Relaxed structures: amorphous Si94Ti6 oxynitride with 37% N

A learned potential made each cell by melting and quenching, and set its density. DFT then relaxed only the atoms.

A cell of the glass (N18O31Si27Ti2), relaxed in r2SCAN:
78
Lattice="10.0006 0 0 0 10.0006 0 0 0 10.0006" pbc="T T T"
N 5.025 7.646 0.054
Si 9.303 7.687 0.093
O 9.448 1.756 0.221
O 4.066 4.079 0.289
Ti 2.631 5.133 0.312
O 7.747 7.436 0.397
Si 4.55 2.551 0.74
O 6.435 5.252 0.728
Si 7.254 3.867 0.907
Si 6.338 6.854 0.882
O 7.573 0.277 1.307
O 1.615 4.057 1.28
N 6.144 2.618 1.423
N 2.781 6.579 1.539
N 0.102 7.581 1.596
Si 4.138 7.704 1.573
N 3.317 1.942 1.787
O 8.446 4.018 1.985
N 3.005 8.925 2.172
Si 6.652 1.175 2.313
Si 1.676 7.719 2.308
N 5.611 7.285 2.394
O 5.245 0.339 2.524
Si 2.274 3.129 2.458
Si 3.625 0.48 2.679
Si 9.198 7.52 3.101
O 1.108 2.373 3.275
N 8.007 6.316 3.347
O 3.137 4.123 3.41
Si 8.606 4.67 3.516
O 8.337 8.837 3.472
N 7.467 1.351 3.828
O 0.234 4.922 3.775
Si 6.342 6.647 3.828
N 0.813 7.564 3.942
O 5.372 5.398 4.221
N 3.076 0.797 4.304
Si 8.565 0.129 4.427
N 0.321 0.114 4.505
Si 1.449 1.38 4.502
Si 4.236 4.318 4.636
N 7.819 3.971 4.742
N 5.091 2.788 4.832
Si 6.888 2.675 4.953
Ti 1.306 5.719 5.029
O 6.361 7.623 5.129
Si 4.386 1.288 5.368
Si 1.121 8.709 5.43
O 5.345 9.978 5.378
N 3.112 5.072 5.749
O 1.456 2.121 5.945
Si 6.434 8.959 6.02
N 2.009 7.393 6.061
N 7.995 9.733 6.054
O 6.957 2.107 6.512
O 0.238 5.41 6.534
O 1.064 9.632 6.832
O 3.935 1.466 6.895
Si 3.026 6.326 6.898
Si 7.949 1.054 7.207
Si 0.964 1.226 7.229
N 9.426 1.843 7.61
O 4.352 6.863 7.58
O 6.095 8.648 7.586
Si 0.521 5.478 8.102
Si 3.538 0.936 8.348
O 2.173 5.743 8.34
Si 4.812 8.161 8.447
O 1.98 1.392 8.501
O 3.68 9.324 8.466
O 7.44 0.676 8.719
O 0.367 4.058 8.864
O 9.814 6.655 8.95
Si 9.281 2.853 9.023
O 4.52 1.619 9.422
O 7.875 3.579 9.406
O 9.415 9.214 9.596
Si 8.458 0.467 9.981

A cell of the glass (N18O31Si27Ti2), relaxed in r2SCAN:
78
Lattice="10.0006 0 0 0 10.0006 0 0 0 10.0006" pbc="T T T"
N 3.568 6.571 0.126
N 2.151 1.89 0.179
N 6.229 5.384 0.171
O 4.079 3.772 0.273
O 1.561 4.83 0.541
Si 1.879 6.425 0.528
O 8.75 4.283 0.624
Si 4.594 5.353 0.763
Si 7.294 4.58 1.307
N 4.196 8.867 1.367
N 6.934 0.311 1.504
O 6.509 3.153 1.613
Si 4.888 3.106 1.713
Si 2.471 1.555 1.863
N 1.723 7.209 2.05
Si 5.265 0.063 2.08
N 4.266 1.566 2.052
O 1.949 0.035 2.193
N 4.491 4.653 2.411
Si 2.718 8.617 2.389
O 7.466 5.369 2.67
Si 7.933 0.344 3.036
N 1.679 2.489 3.082
O 9.436 1.02 3.188
Si 1.063 6.387 3.516
O 8.086 8.782 3.467
N 9.943 5.044 3.59
O 5.443 9.352 3.553
Si 4.021 5.239 3.968
O 4.832 6.649 4.043
O 3.135 8.501 3.978
O 7.101 1.21 4.089
Si 0.702 1.482 4.136
Si 1.209 3.933 4.057
Si 8.262 5.1 4.095
N 2.309 5.3 4.063
N 0.381 7.64 4.429
Si 4.695 8.215 4.428
Si 8.679 7.929 4.715
O 7.934 6.528 4.863
O 1.216 0.206 5.005
N 7.769 3.832 5.044
N 0.722 2.82 5.336
O 4.308 4.335 5.316
Ti 7.485 2.194 5.595
Si 0.717 8.784 5.619
O 5.222 8.329 5.971
N 9.011 8.855 6.137
O 6.031 1.728 6.656
O 1.621 8.228 6.841
N 8.925 1.472 6.892
Si 4.028 4.676 6.899
Si 0.386 2.304 6.967
O 4.017 6.305 7.066
Si 5.243 7.354 7.281
Si 8.773 9.879 7.527
O 1.555 1.342 7.597
O 2.668 4.137 7.635
O 6.532 6.397 7.587
N 5.264 3.991 7.846
Si 5.357 2.258 7.989
O 3.929 1.535 8.201
O 7.822 4.099 8.299
O 0.28 3.368 8.388
Si 1.273 8.43 8.422
Si 6.487 5.009 8.458
O 9.988 9.38 8.53
O 5.078 8.266 8.628
O 7.549 9.797 8.641
Si 2.573 0.912 8.796
N 2.623 9.216 9.124
Si 8.874 3.363 9.285
O 1.054 7.065 9.278
O 6.093 1.814 9.373
Ti 2.217 3.62 9.367
O 8.629 1.854 9.832
Si 3.948 8.269 9.78
Si 7.317 0.872 9.872

A cell of the glass (N18O31Si28Ti), relaxed in r2SCAN:
78
Lattice="10.0241 0 0 0 10.0241 0 0 0 10.0241" pbc="T T T"
O 4.82 2.986 0.02
O 2.331 3.925 0.297
O 2.889 1.449 0.847
N 8.414 5.744 0.776
N 7.355 2.978 0.853
Si 8.042 1.392 1.088
Si 9.649 6.94 1.143
O 6.981 0.14 1.172
Si 4.537 7.429 1.313
O 6.15 7.624 1.55
N 4.026 5.803 1.719
Si 7.769 4.409 1.776
Ti 2.326 4.939 1.789
N 8.934 8.375 1.841
Si 7.223 8.744 1.983
N 0.82 6.19 2.124
Si 2.274 1.137 2.328
O 1.3 9.862 2.325
N 9.025 1.161 2.49
O 3.806 8.191 2.567
O 6.429 4.799 2.693
O 8.97 3.889 2.779
Si 9.774 9.604 2.786
N 1.446 2.578 2.914
Si 4.876 5.154 3.084
Si 9.736 2.518 3.242
O 3.857 3.782 3.246
O 3.324 0.991 3.595
O 7.013 8.94 3.584
O 1.768 4.849 3.919
Si 0.846 6.186 3.868
Si 2.462 3.387 4.071
Si 3.61 7.659 4.128
N 4.601 6.212 4.437
N 1.894 7.456 4.426
N 9.603 9.139 4.456
O 9.637 2.291 4.836
Si 7.912 9.084 4.927
O 4.162 8.93 4.995
Si 3.512 0.367 5.116
N 9.642 6.447 5.077
Si 0.545 7.993 5.355
O 7.586 0.511 5.524
O 2.442 3.042 5.623
O 7.31 2.969 5.59
Si 8.423 1.844 5.82
O 2.056 0.179 5.854
O 4.345 1.414 6.036
Si 5.056 5.844 6.16
Si 8.241 6.362 6.229
N 7.591 7.974 6.177
N 6.821 5.408 6.286
N 4.768 4.068 6.463
Si 3.687 2.785 6.674
Si 6.439 3.777 6.662
N 0.843 8.172 7.029
N 4.428 6.9 7.212
O 9.036 1.72 7.293
Si 1.831 9.55 7.348
Si 7.162 8.535 7.814
N 8.882 6.242 7.887
O 6.629 2.868 8.049
O 3.222 9.26 8.023
O 5.73 9.257 7.95
O 3.105 2.492 8.185
Si 4.44 8.189 8.22
Si 9.762 7.708 8.268
N 8.688 9.13 8.333
O 0.991 0.463 8.364
Si 9.404 0.64 8.441
O 6.905 7.394 8.979
Si 7.696 6.015 9.216
O 6.464 4.965 9.332
Si 6.303 3.372 9.561
Si 3.258 2.668 9.806
O 0.339 7.411 9.758
O 4.201 7.869 9.848
O 9.049 1.284 9.859

A cell of the glass (N18O31Si27Ti2), relaxed in r2SCAN:
78
Lattice="10.0006 0 0 0 10.0006 0 0 0 10.0006" pbc="T T T"
N 6.626 4.787 0.031
O 1.752 8.273 0.005
O 6.838 0.829 0.307
Si 8.027 9.571 0.424
N 2.084 0.915 0.486
O 9.91 6.52 0.518
O 4.387 1.875 0.557
Si 9.964 4.928 0.885
O 4.029 4.731 1.044
Si 1.301 9.435 1.099
O 5.127 8.093 1.232
Si 5.832 1.576 1.253
N 9.633 9.14 1.344
Si 7.119 4.329 1.609
O 1.435 4.671 1.596
O 8.753 4.382 1.829
Ti 3.129 1.113 2.024
O 6.486 2.864 1.98
N 7.412 9.199 2.07
Si 2.97 4.401 2.251
O 5.121 0.5 2.388
Si 5.828 8.952 2.449
O 2.94 2.804 2.649
O 6.616 5.388 2.715
N 2.126 9.529 2.657
Si 8.827 8.687 2.827
O 8.38 7.208 3.533
N 3.474 5.227 3.728
Si 7.437 5.936 4.003
O 5.818 8.464 4.012
Si 1.415 9.01 4.137
N 9.735 9.5 4.117
O 1.606 7.38 4.374
O 1.022 4.767 4.557
Si 2.213 5.892 4.73
O 7.38 0.437 4.848
O 9.494 2.337 4.787
N 8.383 4.879 5.004
Si 8.994 0.764 5.067
Si 9.782 3.931 5.221
Si 4.557 5.107 5.182
N 6.135 5.869 5.249
Si 6.523 9.133 5.36
O 2.078 9.774 5.441
O 4.861 3.602 5.848
N 3.284 5.874 6.14
O 5.185 9.484 6.199
Si 7.315 5.168 6.334
O 7.434 8.322 6.454
O 9.173 0.52 6.646
O 0.202 3.954 6.792
Si 2.367 9.655 7.017
Si 5.485 3.174 7.337
N 7.035 3.857 7.404
O 2.833 8.184 7.426
O 3.468 0.835 7.508
Si 5.024 0.247 7.593
O 5.866 1.584 7.552
N 7.907 6.063 7.684
Si 3.137 6.581 7.729
Si 7.996 7.711 7.921
O 1.258 0.297 7.98
Si 9.7 9.884 8.021
Si 0.767 4.425 8.224
N 9.661 8.161 8.157
N 1.59 5.989 8.404
N 4.413 3.625 8.578
O 1.749 3.208 8.723
Si 7.8 4.696 8.744
N 4.566 6.526 8.895
O 4.885 9.3 8.872
Ti 2.989 2.044 9.152
O 8.914 0.454 9.272
N 9.436 4.324 9.317
Si 0.694 7.258 9.27
N 7.197 8.224 9.375
Si 4.861 4.898 9.624
Si 5.471 7.945 9.603

A cell of the glass (N18O31Si27Ti2), relaxed in r2SCAN:
78
Lattice="10.0006 0 0 0 10.0006 0 0 0 10.0006" pbc="T T T"
O 7.197 3.688 0.09
Si 0.37 6.222 0.146
Si 7.441 7.255 0.137
N 9.521 2.43 0.709
Si 5.51 9.766 0.697
N 6.629 1.108 0.843
N 6.949 8.743 0.802
N 9.912 4.759 0.882
Si 8.061 0.069 1.051
Si 6.385 2.752 1.185
N 1.962 2.233 1.26
N 4.675 3.113 1.31
Si 4.154 4.762 1.326
O 7.526 6.157 1.338
O 1.301 6.976 1.268
Si 0.68 3.365 1.707
N 4.097 0.176 1.77
Si 3.546 1.885 1.898
O 5.172 5.773 2.066
O 2.774 5.009 2.163
O 7.057 3.068 2.609
Si 2.139 6.468 2.575
N 8.78 9.786 2.633
Si 6.604 6.211 2.663
O 3.223 7.648 2.82
Si 3.342 9.257 3.073
O 0.711 3.581 3.341
O 6.774 7.713 3.283
O 1.739 9.688 3.308
O 3.479 1.971 3.53
Si 0.168 9.729 3.735
Si 7.938 8.739 3.762
O 6.96 5.301 3.91
O 1.339 6.039 3.938
Si 6.929 3.686 4.109
O 4.303 9.376 4.414
Si 1.377 4.504 4.544
N 9.444 8.312 4.498
O 5.464 3.263 4.711
O 0 1.006 4.8
Si 3.913 2.827 4.844
O 2.924 4.113 4.815
N 8.262 3.306 4.968
N 7.095 9.545 5.006
Si 8.851 1.937 5.438
Si 5.516 9.003 5.416
O 0.743 4.344 6.073
O 5.419 7.571 6.133
Si 9.667 7.807 6.118
N 3.635 1.97 6.299
O 1.283 7.984 6.299
O 9.282 6.308 6.614
Si 7.546 9.897 6.653
O 8.263 1.348 6.818
N 5.79 9.918 7.013
O 3.292 9.476 7.178
Si 4.316 0.742 7.337
N 8.768 8.821 7.255
Si 0.063 5.1 7.385
Si 2.262 8.284 7.548
O 3.17 4.215 7.728
Si 2.936 2.635 7.753
N 3.37 7.068 7.952
Ti 5.125 7.893 8.003
O 1.444 2.18 8.276
O 9.065 4.157 8.303
Si 2.872 5.577 8.559
N 1.156 5.733 8.632
O 3.971 1.666 8.661
O 1.208 8.823 8.692
Si 9.551 8.749 8.834
O 6.393 6.938 8.909
O 4.811 9.165 9.368
N 9.095 7.273 9.616
N 9.294 0.059 9.851
Ti 0.788 1.399 9.856
Si 8.815 3.798 9.904
O 3.762 5.356 9.89

A cell of the glass (N20O32Si29Ti2), relaxed in r2SCAN:
83
Lattice="10.2136 0 0 0 10.2136 0 0 0 10.2136" pbc="T T T"
O 5.984 6.391 0.091
Si 4.5 1.445 0.267
O 1.136 3.539 0.831
N 3.839 7.673 0.836
Si 7.895 3.68 0.938
O 7.754 9.628 0.875
O 8.982 2.45 0.977
Si 1.684 5.057 1.048
O 0.557 6.263 1.05
Si 0.334 2.131 1.108
O 4.554 2.813 1.134
N 3.341 0.481 1.215
Si 2.897 9 1.156
Si 5.186 6.8 1.479
N 8.444 5.095 1.661
Si 9.45 6.362 1.976
O 8.865 7.844 2.114
N 6.831 3.358 2.277
Si 7.563 8.814 2.265
Si 5.172 3.622 2.405
N 4.811 5.343 2.461
O 2.215 5.196 2.589
N 6.117 7.848 2.582
Si 2.284 0.617 2.655
N 0.819 1.56 2.721
N 2.033 9.12 2.708
Ti 7.981 4.42 3.478
Si 3.472 5.688 3.512
O 9.683 5.974 3.576
O 7.654 9.814 3.551
O 4.417 3.051 3.777
N 3.665 7.37 3.832
O 3.076 0.84 4.051
Si 5.308 7.991 4.146
Si 2.313 8.325 4.245
N 9.108 3.15 4.317
Si 0.291 2.149 4.428
Si 3.386 2.256 4.772
N 1.769 2.902 4.942
O 7.053 5.106 4.899
O 3.129 5.104 5.015
N 5.364 9.51 4.972
Si 6.943 10.188 5.006
Si 9.924 6.613 5.051
N 0.834 7.945 5.11
O 7.002 1.6 5.318
Si 8.342 2.469 5.729
O 8.513 6.995 5.739
N 5.656 7.24 5.703
Si 1.844 4.396 5.752
N 0.432 5.359 5.901
N 9.658 1.369 5.984
Si 7.019 6.306 6.039
O 2.909 8.718 6.015
O 7.933 9.567 6.187
O 3.932 2.021 6.282
Si 4.715 8.587 6.581
Si 1.33 8.299 6.771
O 8.049 3.475 6.988
Si 9.097 0.081 7.087
O 1.953 4.317 7.411
O 4.757 10.005 7.477
Si 3.837 1.125 7.64
Si 0.772 5.48 7.596
N 0.3 9.432 7.68
N 7.015 5.912 7.753
N 1.542 7.007 7.867
O 2.334 0.624 7.998
N 4.526 7.457 8.103
Si 8.061 4.582 8.201
O 9.635 5.088 8.435
O 8.233 0.422 8.524
Si 6.089 7.031 8.782
O 6.838 8.484 8.935
O 4.156 1.976 8.974
Si 1.249 10.179 8.994
Ti 3.023 7.079 9.225
O 7.525 3.887 9.575
Si 7.162 9.938 9.604
O 1.99 8.937 9.89
O 2.677 5.435 10.03
O 5.862 0.606 10.106
O 0.677 1.007 10.121
